Relaxed point defects in S2Bi2Te (R3m)

Each is one defect in a periodic cell, named by the atoms that it adds and removes. Nearby atoms may have rearranged, and its site needn't be the most stable one. Unless it was free, the lattice is the bulk crystal's, which may come from another functional.

One S vacancy (Bi20S19Te10, charge +2), loosely relaxed in r2SCAN+rVV10:
49
Lattice="-10.3375 3.581 0 -4.135 -4.7747 -9.7241 -6.2025 -5.9684 9.7241" pbc="T T T"
Bi -12.397 -2.385 -7.908
Bi -8.277 -2.372 -7.854
Te -10.335 -3.581 -6.062
Te -12.413 -0.003 -6.054
Te -6.164 -3.601 -6.042
Te -14.453 -3.539 -6.027
S -16.598 -4.811 -3.156
S -12.345 -4.804 -3.163
S -6.19 -1.139 -3.169
S -8.309 -4.828 -3.148
S -10.291 -1.229 -3.149
Bi -6.364 -6.069 -1.75
Bi -18.635 -6.037 -1.8
Bi -14.487 -5.966 -1.764
Bi -10.374 -6.019 -1.81
Bi -12.223 -2.468 -1.76
Bi -8.186 -2.365 -1.776
Bi -10.349 1.185 -1.752
Bi -4.111 -2.185 -1.749
S -8.119 -7.101 -0.095
S -10.468 -3.491 -0.11
S -4.146 -0.137 -0.114
S -16.507 -7.152 -0.001
S -12.432 -7.162 -0.009
S -14.48 -3.606 0.003
S -6.216 -3.578 -0.007
S -12.382 0.012 -0.018
S -8.286 -0.004 -0.038
S -0.007 -0.009 -0.016
Bi -16.497 -4.775 1.824
Bi -12.413 -4.778 1.848
Bi -14.458 -1.19 1.754
Bi -6.229 -1.221 1.849
Bi -2.043 -1.227 1.835
Bi -10.354 -8.374 1.863
Bi -8.237 -4.753 1.908
Bi -10.34 -1.163 1.862
Te -6.168 -5.954 3.647
Te -12.419 -2.372 3.647
Te -4.13 -2.398 3.634
Te -14.47 -5.977 3.679
Te -10.335 -5.969 3.67
Te -8.279 -2.367 3.697
S -14.488 -3.588 6.525
S -6.202 -3.598 6.53
S -8.279 -7.115 6.566
S -10.347 -3.568 6.556
Bi -12.437 -4.706 7.913
Bi -8.256 -4.72 7.923

One Te vacancy (Bi20S20Te9, charge +2), loosely relaxed in r2SCAN+rVV10:
49
Lattice="-10.3375 3.581 0 -4.135 -4.7747 -9.7241 -6.2025 -5.9684 9.7241" pbc="T T T"
Bi -12.406 -2.44 -8.001
Bi -8.295 -2.408 -7.868
Te -10.361 -3.568 -6.088
Te -6.165 -3.563 -6.108
Te -14.447 -3.535 -6.087
S -16.479 -4.798 -3.182
S -8.252 -4.69 -3.177
S -10.402 -1.25 -3.183
S -14.414 -1.192 -3.158
S -12.414 -4.776 -3.123
S -6.255 -1.239 -3.138
Bi -14.545 -5.979 -1.852
Bi -18.625 -5.979 -1.796
Bi -10.326 -5.963 -1.79
Bi -6.191 -5.92 -1.787
Bi -8.262 -2.437 -1.793
Bi -4.145 -2.405 -1.766
Bi -12.339 -2.343 -1.792
Bi -10.382 1.24 -1.821
S -16.498 -7.202 -0.06
S -8.242 -7.102 -0.076
S -6.206 -3.592 -0.018
S -12.429 -0.001 0.009
S -4.132 0.016 -0.027
S -12.121 -7.314 0.143
S -10.363 -3.591 0.052
S -8.271 0.287 0.149
S -14.727 -3.721 0.157
Bi -10.359 -8.343 1.723
Bi -16.501 -4.745 1.737
Bi -8.26 -4.786 1.824
Bi -2.055 -1.19 1.812
Bi -12.37 -4.77 1.911
Bi -14.459 -1.167 1.883
Bi -10.344 -1.205 1.88
Bi -6.184 -1.208 1.868
Te -14.507 -5.956 3.645
Te -10.315 -6.002 3.645
Te -6.206 -5.993 3.647
Te -12.4 -2.376 3.707
Te -8.252 -2.388 3.664
Te -4.108 -2.358 3.678
S -8.285 -7.205 6.508
S -10.349 -3.577 6.521
S -14.497 -3.578 6.552
S -6.185 -3.578 6.553
Bi -8.271 -4.842 7.881
Bi -12.374 -4.745 7.916
S -6.236 -5.993 9.622

One Bi vacancy (Bi19S20Te10, charge -3), loosely relaxed in r2SCAN+rVV10:
49
Lattice="-10.3375 3.581 0 -4.135 -4.7747 -9.7241 -6.2025 -5.9684 9.7241" pbc="T T T"
Bi -12.421 -2.369 -7.991
Bi -8.317 -2.38 -7.999
Te -6.173 -3.569 -6.098
Te -14.435 -3.541 -6.091
Te -10.344 -3.537 -6.105
Te -12.393 -0.011 -6.111
S -8.263 -4.82 -3.169
S -16.419 -4.692 -3.205
S -12.388 -4.749 -3.104
S -14.428 -1.177 -3.107
S -10.331 -1.234 -3.112
S -6.2 -1.229 -3.118
Bi -10.354 -6.084 -1.813
Bi -6.196 -6.062 -1.82
Bi -14.579 -5.902 -1.832
Bi -8.255 -2.437 -1.756
Bi -10.247 1.246 -1.805
Bi -12.384 -2.378 -1.728
Bi -4.104 -2.362 -1.729
S -16.483 -7.184 0.028
S -12.368 -7.163 0.021
S -14.474 -3.583 0.014
S -10.323 -3.557 0.036
S -6.189 -3.545 0.032
S -12.454 -0.006 0.041
S -8.291 -0.034 0.008
S -0.077 -0.024 0.041
S -8.244 -7.084 0.054
S -4.162 -0.055 0.061
Bi -10.331 -8.386 1.738
Bi -16.576 -4.795 1.733
Bi -12.398 -4.784 1.821
Bi -8.254 -4.822 1.776
Bi -14.468 -1.172 1.833
Bi -10.321 -1.2 1.848
Bi -2.042 -1.155 1.773
Bi -6.191 -1.211 1.857
Te -14.487 -5.992 3.602
Te -10.324 -5.992 3.627
Te -6.203 -5.994 3.646
Te -12.42 -2.388 3.679
Te -8.295 -2.373 3.69
Te -4.137 -2.402 3.696
S -14.479 -3.755 6.543
S -6.383 -3.52 6.526
S -8.252 -7.149 6.573
S -10.41 -3.573 6.571
Bi -12.49 -4.732 7.923
Bi -8.228 -4.706 7.906

One interstitial S atom (Bi20S21Te10, charge -2), relaxed in r2SCAN+rVV10:
51
Lattice="-10.3375 3.581 0 -4.135 -4.7747 -9.7241 -6.2025 -5.9684 9.7241" pbc="T T T"
Bi -8.376 -2.392 -8.03
Bi -12.421 -2.4 -7.898
Te -6.212 -3.584 -6.429
Te -14.52 -3.562 -6.133
Te -12.459 0.033 -6.116
Te -10.388 -3.58 -6.036
S -6.196 -3.593 -3.401
S -16.56 -4.736 -3.231
S -10.254 -1.251 -3.181
S -8.693 -5.031 -3.076
S -12.395 -4.861 -3.081
S -14.001 -1.468 -3.112
S -6.205 -0.7 -3.089
Bi -6.191 -5.817 -1.951
Bi -4.246 -2.491 -1.986
Bi -8.104 -2.463 -1.923
Bi -18.598 -5.882 -1.799
Bi -10.322 1.146 -1.802
Bi -14.528 -5.88 -1.746
Bi -12.194 -2.488 -1.672
Bi -10.46 -6.082 -1.615
S -12.353 -0.06 -0.064
S -8.155 -7.107 -0.003
S -14.455 -3.552 0.038
S -4.188 -0.067 -0.013
S -8.307 -0.004 0.012
S -12.639 -7.223 0.059
S -16.634 -6.885 0.06
S -6.144 -3.592 0.083
S -10.129 -3.665 0.154
Bi -2.087 -1.256 1.611
Bi -10.28 -8.329 1.656
Bi -12.401 -4.787 1.821
Bi -16.517 -4.702 1.846
Bi -14.452 -1.208 1.846
Bi -10.315 -1.232 1.791
Bi -6.218 -1.197 1.837
Bi -8.21 -4.789 1.86
Te -14.46 -6.016 3.63
Te -10.327 -6.025 3.624
Te -4.086 -2.333 3.613
Te -12.361 -2.42 3.668
Te -8.27 -2.38 3.688
Te -6.106 -5.921 3.766
S -8.267 -7.178 6.528
S -6.31 -3.581 6.614
S -14.443 -3.522 6.611
S -10.375 -3.525 6.619
Bi -8.353 -4.835 7.936
Bi -12.429 -4.598 8.079
S -16.531 -2.409 9.64

One interstitial S atom (Bi20S21Te10, charge -1, atomic moments summing to 0.7 μB), relaxed in r2SCAN+rVV10:
51
Lattice="-10.3375 3.581 0 -4.135 -4.7747 -9.7241 -6.2025 -5.9684 9.7241" pbc="T T T"
Bi -8.358 -2.4 -8.023
Bi -12.43 -2.404 -7.896
Te -6.213 -3.6 -6.401
Te -14.53 -3.557 -6.127
Te -10.385 -3.581 -6.056
Te -12.464 0.02 -6.119
S -6.079 -3.535 -3.386
S -16.568 -4.721 -3.205
S -10.249 -1.27 -3.164
S -8.64 -5.001 -3.113
S -12.38 -4.844 -3.099
S -14.035 -1.466 -3.082
S -6.23 -0.738 -3.089
Bi -6.203 -5.817 -1.913
Bi -4.193 -2.474 -1.903
Bi -8.123 -2.448 -1.878
Bi -18.611 -5.885 -1.809
Bi -14.518 -5.882 -1.753
Bi -10.32 1.161 -1.8
Bi -10.437 -6.079 -1.673
Bi -12.187 -2.498 -1.677
S -12.615 -7.213 0.047
S -8.152 -7.1 -0.001
S -16.614 -6.909 0.048
S -14.459 -3.569 0.03
S -12.355 -0.079 -0.048
S -8.315 -0.02 -0.007
S -4.196 -0.029 -0.017
S -10.132 -3.661 0.102
S -6.15 -3.606 0.101
Bi -2.095 -1.253 1.624
Bi -10.293 -8.329 1.663
Bi -12.413 -4.796 1.836
Bi -16.526 -4.73 1.842
Bi -10.321 -1.217 1.813
Bi -6.222 -1.199 1.839
Bi -8.22 -4.781 1.869
Bi -14.463 -1.217 1.853
Te -14.468 -6.012 3.636
Te -10.33 -6.02 3.624
Te -4.099 -2.341 3.613
Te -6.134 -5.936 3.744
Te -12.368 -2.415 3.671
Te -8.271 -2.378 3.691
S -8.279 -7.186 6.53
S -6.291 -3.595 6.574
S -14.464 -3.512 6.581
S -10.389 -3.531 6.603
Bi -8.348 -4.822 7.921
Bi -12.443 -4.592 8.046
S -16.548 -2.414 9.639

One interstitial Te atom (Bi20S20Te11, charge -2), loosely relaxed in r2SCAN+rVV10:
51
Lattice="-10.3375 3.581 0 -4.135 -4.7747 -9.7241 -6.2025 -5.9684 9.7241" pbc="T T T"
Bi -12.308 -2.397 -8.061
Bi -8.221 -2.341 -7.969
Te -12.311 0.017 -6.231
Te -10.192 -3.551 -6.123
Te -6.106 -3.109 -6.018
Te -13.944 -3.727 -5.945
Bi -6.337 -6.075 -5.521
S -12.277 -5.215 -3.327
S -14.606 -1.079 -3.263
S -10.178 -1.117 -3.343
S -16.37 -4.657 -3.217
S -6.172 -1.199 -3.204
S -8.229 -4.782 -3.133
Bi -12.347 -2.425 -2.132
Bi -18.716 -6.064 -1.856
Bi -14.373 -5.969 -1.883
Bi -10.36 1.204 -1.872
Bi -10.361 -6.044 -1.779
Bi -4.155 -2.366 -1.796
Bi -8.231 -2.317 -1.836
Bi -6.131 -5.961 -1.703
S -12.392 -0.454 -0.522
S -4.63 0.265 -0.296
S -16.553 -7.206 -0.188
S -14.334 -3.538 -0.184
S -10.448 -3.475 -0.226
S -8.199 -7.257 -0.089
S -20.44 -7.148 -0.092
S -8.274 0.06 -0.149
S -12.374 -7.076 -0.005
S -6.172 -3.521 -0.046
Te -2.612 -1.633 1.38
Bi -16.486 -4.765 1.613
Bi -8.247 -4.744 1.626
Bi -10.266 -8.356 1.697
Bi -12.371 -4.667 1.72
Bi -10.332 -1.059 1.679
Bi -5.833 -1.227 1.881
Bi -14.325 -0.88 1.856
Te -6.242 -5.997 3.393
Te -8.322 -2.365 3.372
Te -14.437 -5.868 3.527
Te -10.286 -5.917 3.492
Te -12.339 -2.275 3.598
Te -4.857 -2.815 4.213
S -14.816 -3.455 6.316
S -8.366 -7.098 6.545
S -10.208 -3.627 6.499
S -6.453 -3.728 6.756
Bi -12.461 -4.683 7.695
Bi -8.423 -4.863 8.093

One interstitial Te atom (Bi20S20Te11, charge -1, atomic moments summing to 0.7 μB), relaxed in r2SCAN+rVV10:
51
Lattice="-10.3375 3.581 0 -4.135 -4.7747 -9.7241 -6.2025 -5.9684 9.7241" pbc="T T T"
Bi -12.336 -2.367 -8.053
Bi -8.261 -2.344 -8
Te -12.334 0.028 -6.215
Te -10.241 -3.532 -6.142
Te -6.146 -3.144 -6.061
Te -13.943 -3.781 -5.992
Bi -6.317 -6.099 -5.523
S -12.287 -5.115 -3.316
S -10.206 -1.128 -3.34
S -8.214 -4.786 -3.158
S -16.379 -4.648 -3.229
S -6.143 -1.193 -3.212
S -14.573 -1.103 -3.246
Bi -12.329 -2.426 -2.073
Bi -18.689 -6.049 -1.866
Bi -14.375 -5.951 -1.881
Bi -8.225 -2.327 -1.863
Bi -10.338 1.208 -1.893
Bi -10.345 -6.037 -1.802
Bi -4.156 -2.366 -1.804
Bi -6.128 -5.957 -1.709
S -12.348 -0.392 -0.453
S -16.55 -7.193 -0.181
S -10.407 -3.506 -0.213
S -4.536 0.208 -0.211
S -8.22 -7.246 -0.09
S -20.444 -7.118 -0.125
S -14.348 -3.523 -0.147
S -6.194 -3.517 -0.054
S -8.243 0.02 -0.109
S -12.364 -7.076 -0.034
Te -2.487 -1.643 1.339
Bi -16.486 -4.763 1.637
Bi -8.263 -4.785 1.642
Bi -10.275 -8.354 1.688
Bi -12.387 -4.678 1.732
Bi -10.345 -1.127 1.663
Bi -6.104 -1.197 1.828
Bi -14.394 -0.881 1.861
Te -6.219 -5.99 3.429
Te -8.368 -2.41 3.434
Te -14.441 -5.887 3.535
Te -10.303 -5.932 3.513
Te -12.376 -2.267 3.586
Te -4.883 -2.697 4.127
S -14.696 -3.497 6.343
S -8.326 -7.119 6.548
S -10.229 -3.61 6.512
S -6.419 -3.715 6.687
Bi -12.429 -4.699 7.771
Bi -8.377 -4.833 8.063

One interstitial Bi atom (Bi21S20Te10, charge +5), relaxed in r2SCAN+rVV10:
51
Lattice="-10.3375 3.581 0 -4.135 -4.7747 -9.7241 -6.2025 -5.9684 9.7241" pbc="T T T"
Bi -12.329 -2.623 -8.103
Bi -8.265 -2.418 -7.906
Te -12.337 -0.251 -6.175
Te -14.379 -3.577 -6.096
Te -10.313 -3.586 -6.106
Te -6.144 -3.531 -6.11
S -16.539 -4.833 -3.318
S -8.297 -4.758 -3.346
S -12.46 -4.731 -3.231
S -10.219 -1.189 -3.207
S -6.111 -1.237 -3.161
S -14.46 -1.137 -3.203
S -2.016 -1.255 -2.73
Bi -6.289 -6.019 -1.966
Bi -18.601 -5.922 -1.855
Bi -14.543 -5.91 -1.909
Bi -10.322 -5.943 -1.909
Bi -8.273 -2.504 -1.898
Bi -12.463 -2.375 -1.911
Bi -10.002 0.994 -1.732
Bi -4.278 -2.468 -1.627
S -8.274 -7.146 -0.2
S -14.579 -3.542 -0.166
S -10.262 -3.578 -0.059
S -16.571 -7.074 -0.032
S -12.33 -7.111 -0.013
S -8.161 -0.101 0.007
S -4.099 0.003 0.001
S -10.286 -10.536 0.079
S -6.199 -3.794 0.074
S -12.53 -0.122 0.126
Bi -12.628 -4.791 1.406
Bi -10.325 -8.481 1.633
Bi -14.411 -1.215 1.567
Bi -16.598 -4.833 1.681
Bi -8.375 -4.646 1.734
Bi -10.274 -1.219 1.87
Bi -6.021 -1.241 1.907
Bi -2.027 -1.228 1.901
Te -14.495 -5.891 3.481
Te -8.174 -2.359 3.635
Te -6.262 -5.963 3.722
Te -4.022 -2.52 3.68
Te -10.84 -4.982 3.76
Te -12.243 -2.486 3.758
Bi -8.755 -7.081 4.544
S -6.258 -3.567 6.512
S -14.438 -3.721 6.596
S -10.276 -3.564 6.61
Bi -12.261 -4.852 7.964
Bi -8.242 -4.584 8.039

One interstitial Bi atom (Bi21S20Te10, charge +3), loosely relaxed in r2SCAN+rVV10:
51
Lattice="-10.3375 3.581 0 -4.135 -4.7747 -9.7241 -6.2025 -5.9684 9.7241" pbc="T T T"
Bi -12.443 -2.539 -8.061
Bi -8.407 -2.254 -7.986
Te -6.314 -3.596 -6.279
Te -12.355 -0.087 -6.317
Te -14.437 -3.585 -6.054
Te -10.358 -3.522 -6.092
Bi -4.122 -2.412 -4.526
S -16.564 -4.766 -3.222
S -8.259 -4.816 -3.224
S -12.419 -4.734 -3.21
S -10.319 -1.244 -3.197
S -6.017 -1.26 -2.918
S -2.202 -1.284 -2.92
S -14.465 -1.065 -2.947
Bi -18.664 -5.976 -1.876
Bi -10.364 -5.977 -1.869
Bi -14.509 -5.89 -1.864
Bi -6.29 -6.001 -1.787
Bi -8.29 -2.518 -1.762
Bi -12.29 -2.412 -1.777
Bi -10.213 1.074 -1.775
Bi -4.102 -2.361 -1.179
S -16.583 -7.167 -0.059
S -12.421 -7.141 -0.079
S -8.28 -7.14 -0.083
S -10.276 -3.585 -0.087
S -8.238 -0.018 -0.089
S -14.518 -3.575 0.004
S -6.3 -3.667 0.063
S -12.263 -0.081 0.103
S -4.121 0.14 0.065
Bi -10.374 -8.362 1.525
Bi -16.496 -4.656 1.725
Bi -12.523 -4.728 1.749
Bi -8.194 -4.738 1.798
Bi -1.992 -1.303 1.787
Bi -10.277 -1.26 1.919
Bi -14.444 -1.214 1.93
Bi -6.17 -1.181 1.939
Te -10.371 -5.867 3.509
Te -14.49 -5.904 3.637
Te -6.235 -5.98 3.689
Te -12.378 -2.422 3.69
Te -8.199 -2.415 3.726
Te -4.076 -2.372 3.687
S -14.466 -3.61 6.527
S -6.233 -3.599 6.502
S -10.336 -3.52 6.527
Bi -8.32 -4.677 7.946
Bi -12.356 -4.658 7.953
S -6.215 -5.949 9.654

S in place of one Bi atom (Bi19S21Te10, charge +1), loosely relaxed in r2SCAN+rVV10:
50
Lattice="-10.3375 3.581 0 -4.135 -4.7747 -9.7241 -6.2025 -5.9684 9.7241" pbc="T T T"
Bi -12.375 -2.387 -7.88
Bi -8.25 -2.426 -7.904
Te -14.463 -3.573 -6.095
Te -10.297 -3.64 -6.082
Te -6.196 -3.632 -6.08
Te -12.36 0.047 -6.091
S -12.38 -4.755 -3.17
S -8.234 -4.843 -3.198
S -14.463 -1.242 -3.169
S -10.383 -1.192 -3.178
S -6.196 -1.159 -3.183
S -16.576 -4.775 -3.142
Bi -18.585 -5.972 -1.77
Bi -10.334 -5.968 -1.799
Bi -6.193 -5.967 -1.753
Bi -14.447 -5.897 -1.761
Bi -12.418 -2.356 -1.794
Bi -8.233 -2.405 -1.813
Bi -4.159 -2.411 -1.773
Bi -10.394 1.164 -1.786
S -6.197 -3.533 -0.101
S -12.408 0.045 -0.07
S -8.271 -7.159 0.007
S -16.518 -7.073 0.023
S -12.409 -7.073 0.006
S -14.456 -3.647 -0.038
S -10.246 -3.617 0.007
S -8.297 -0.095 0.047
S -4.134 -0.067 -0.007
S -0.058 -0.046 0.041
Bi -16.478 -4.771 1.722
Bi -12.436 -4.786 1.719
Bi -8.259 -4.742 1.741
Bi -6.242 -1.249 1.734
Bi -2.04 -1.234 1.714
Bi -10.376 -1.143 1.73
Bi -10.331 -8.362 1.825
S -14.482 -1.193 2.633
Te -14.447 -5.984 3.611
Te -10.304 -5.926 3.611
Te -8.346 -2.368 3.606
Te -6.093 -5.912 3.746
Te -4.145 -2.476 3.728
Te -12.507 -2.322 3.72
S -8.216 -7.122 6.517
S -10.374 -3.635 6.535
S -14.424 -3.573 6.598
S -6.227 -3.607 6.588
Bi -12.374 -4.768 7.905
Bi -8.281 -4.802 7.914

Te in place of one Bi atom (Bi19S20Te11, charge +1), loosely relaxed in r2SCAN+rVV10:
50
Lattice="-10.3375 3.581 0 -4.135 -4.7747 -9.7241 -6.2025 -5.9684 9.7241" pbc="T T T"
S -4.157 -4.769 -9.72
Bi -12.381 -2.382 -7.87
Bi -8.257 -2.412 -7.894
Te -14.469 -3.574 -6.069
Te -10.319 -3.6 -6.05
Te -6.2 -3.606 -6.056
Te -12.373 0.027 -6.047
S -8.258 -4.806 -3.166
S -14.465 -1.213 -3.156
S -6.2 -1.198 -3.155
S -16.539 -4.786 -3.141
S -12.417 -4.781 -3.144
S -10.319 -1.207 -3.141
Bi -18.605 -5.956 -1.764
Bi -14.471 -5.972 -1.772
Bi -10.337 -5.973 -1.778
Bi -6.196 -5.97 -1.774
Bi -12.413 -2.387 -1.772
Bi -8.271 -2.392 -1.792
Bi -4.127 -2.382 -1.787
Bi -10.325 1.207 -1.77
S -16.545 -7.158 0.008
S -12.395 -7.159 0.008
S -8.28 -7.175 -0.004
S -10.317 -3.591 -0.001
S -6.151 -3.594 0.02
S -14.458 -3.54 0.04
S -12.452 -0.018 0.028
S -8.264 -0.016 0.017
S -4.141 -0.011 -0.015
Bi -10.329 -8.364 1.843
Bi -16.521 -4.807 1.788
Bi -12.403 -4.81 1.789
Bi -8.285 -4.761 1.783
Te -14.468 -1.196 1.84
Bi -10.328 -1.17 1.789
Bi -6.22 -1.196 1.789
Bi -2.04 -1.199 1.789
Te -6.122 -5.925 3.608
Te -4.133 -2.465 3.619
Te -12.474 -2.353 3.612
Te -8.288 -2.383 3.642
Te -14.457 -5.978 3.65
Te -10.317 -5.946 3.669
S -8.232 -7.154 6.56
S -14.492 -3.606 6.588
S -10.366 -3.556 6.558
S -6.207 -3.593 6.574
Bi -12.398 -4.778 7.95
Bi -8.262 -4.768 7.945

Bi in place of one S atom (Bi21S19Te10, charge -1), loosely relaxed in r2SCAN+rVV10:
50
Lattice="-10.3375 3.581 0 -4.135 -4.7747 -9.7241 -6.2025 -5.9684 9.7241" pbc="T T T"
Bi -12.404 -2.391 -7.911
Bi -8.312 -2.366 -7.932
Te -14.485 -3.63 -6.123
Te -10.359 -3.573 -6.068
Te -6.303 -3.559 -6.077
Te -12.337 0.032 -6.1
Bi -14.465 -1.217 -3.665
S -16.569 -4.801 -3.127
S -12.393 -4.819 -3.138
S -8.293 -4.803 -3.135
S -10.289 -1.219 -3.145
S -6.204 -1.175 -3.14
Bi -14.467 -5.951 -1.763
Bi -6.199 -5.975 -1.793
Bi -12.38 -2.392 -1.803
Bi -8.249 -2.407 -1.752
Bi -4.132 -2.364 -1.807
Bi -10.347 1.192 -1.77
Bi -18.635 -5.96 -1.745
Bi -10.324 -5.976 -1.729
S -16.587 -7.144 -0.012
S -12.422 -7.15 0.029
S -14.435 -3.571 0.011
S -6.17 -3.572 0.019
S -12.392 0.008 -0.005
S -8.258 0.013 -0.01
S -0.036 -0.018 0.012
S -8.403 -7.264 0.082
S -10.192 -3.661 0.062
S -4.146 0.129 0.056
Bi -10.346 -8.349 1.839
Bi -12.392 -4.777 1.825
Bi -8.243 -4.8 1.808
Bi -16.498 -4.728 1.791
Bi -14.459 -1.195 1.814
Bi -10.335 -1.246 1.754
Bi -6.192 -1.201 1.811
Bi -2.101 -1.185 1.809
Te -12.371 -2.377 3.647
Te -8.264 -2.394 3.624
Te -10.315 -5.961 3.669
Te -6.152 -5.969 3.679
Te -14.457 -5.928 3.657
Te -4.146 -2.387 3.66
S -8.261 -7.124 6.585
S -14.477 -3.583 6.593
S -10.335 -3.559 6.584
S -6.225 -3.582 6.582
Bi -12.407 -4.76 7.969
Bi -8.279 -4.75 7.983

Bi in place of one Te atom (Bi39S38Te18, charge -1), relaxed in r2SCAN+rVV10:
95
Lattice="6.2025 8.3557 9.7241 4.135 -9.5494 9.7241 10.3375 -1.1937 -9.7241" pbc="T T T"
S 10.338 -1.192 -9.719
Te 10.347 -3.58 -6.069
Te 8.273 -0.001 -6.069
Te 12.414 0.011 -6.069
S 12.455 -4.74 -3.158
S 6.213 -1.248 -3.158
S 10.339 -1.196 -3.156
S 12.354 2.409 -3.16
Bi 10.32 -5.98 -1.771
Bi 8.273 -2.392 -1.773
Bi 12.416 -2.386 -1.775
Bi 6.208 1.217 -1.771
Bi 10.336 1.198 -1.775
Bi 14.496 1.184 -1.774
S 12.415 -7.153 -0.009
S 6.199 -3.585 0.002
S 10.352 -3.585 -0.008
S 14.481 -3.58 0.001
S 4.136 -0.01 -0.009
S 8.259 -0.005 -0.008
S 12.407 0.016 -0.008
S 10.338 3.59 -0.001
S 14.465 3.589 -0.011
Bi 10.333 -8.35 1.827
Bi 14.472 -8.352 1.833
Bi 8.275 -4.783 1.825
Bi 12.406 -4.769 1.827
Bi 2.073 -1.189 1.833
Bi 6.21 -1.193 1.828
Bi 10.342 -1.189 1.813
Bi 14.485 -1.182 1.823
Bi 4.146 2.397 1.827
Bi 8.263 2.396 1.825
Bi 12.408 2.387 1.827
Bi 16.545 2.38 1.825
Bi 14.477 5.966 1.833
Te 8.286 -2.379 3.647
Te 12.406 -2.376 3.645
Te 10.345 1.194 3.646
Te 10.345 -5.96 3.66
Te 14.468 -5.962 3.662
Te 6.21 -5.934 3.682
Te 4.146 -2.376 3.659
Te 16.521 -2.392 3.683
Te 6.214 1.195 3.659
Te 14.476 1.199 3.659
Te 8.298 4.766 3.68
Te 12.417 4.773 3.66
S 4.14 -7.165 6.578
S 8.255 -7.157 6.574
S 12.406 -7.154 6.57
S 6.223 -3.563 6.594
S 10.334 -3.566 6.596
S 14.449 -3.574 6.594
S 18.61 -3.574 6.573
S 4.147 -0.003 6.571
S 8.288 -0.004 6.595
S 12.397 -0.011 6.596
S 16.544 -0.018 6.575
S 6.218 3.594 6.572
S 10.349 3.556 6.591
S 14.465 3.573 6.573
S 8.27 7.162 6.575
Bi 6.219 -8.353 7.971
Bi 4.139 -4.75 7.955
Bi 8.282 -4.761 7.992
Bi 12.388 -4.763 7.988
Bi 16.522 -4.786 7.952
Bi 6.224 -1.184 7.988
Bi 10.34 -1.193 8.01
Bi 14.458 -1.193 7.991
Bi 18.603 -1.184 7.972
Bi 8.282 2.372 7.989
Bi 12.407 2.367 7.989
Bi 6.202 5.958 7.97
Bi 10.363 5.956 7.953
S 10.335 -6.052 9.682
S 6.207 -5.97 9.729
S 8.257 -2.395 9.728
S 12.419 -2.396 9.729
S 16.542 -2.383 9.728
S 6.13 1.243 9.678
S 10.333 1.211 9.729
S 14.557 1.237 9.68
S 8.267 4.776 9.726
Bi 6.211 -3.578 11.566
Bi 14.472 -3.573 11.565
Bi 10.337 3.578 11.564
Bi 10.341 -3.489 11.712
Bi 8.347 -0.042 11.712
Bi 12.333 -0.041 11.713
Te 8.26 -4.786 13.408
Te 14.506 -1.193 13.409
Te 8.269 2.419 13.408
Bi 10.343 -1.187 13.716
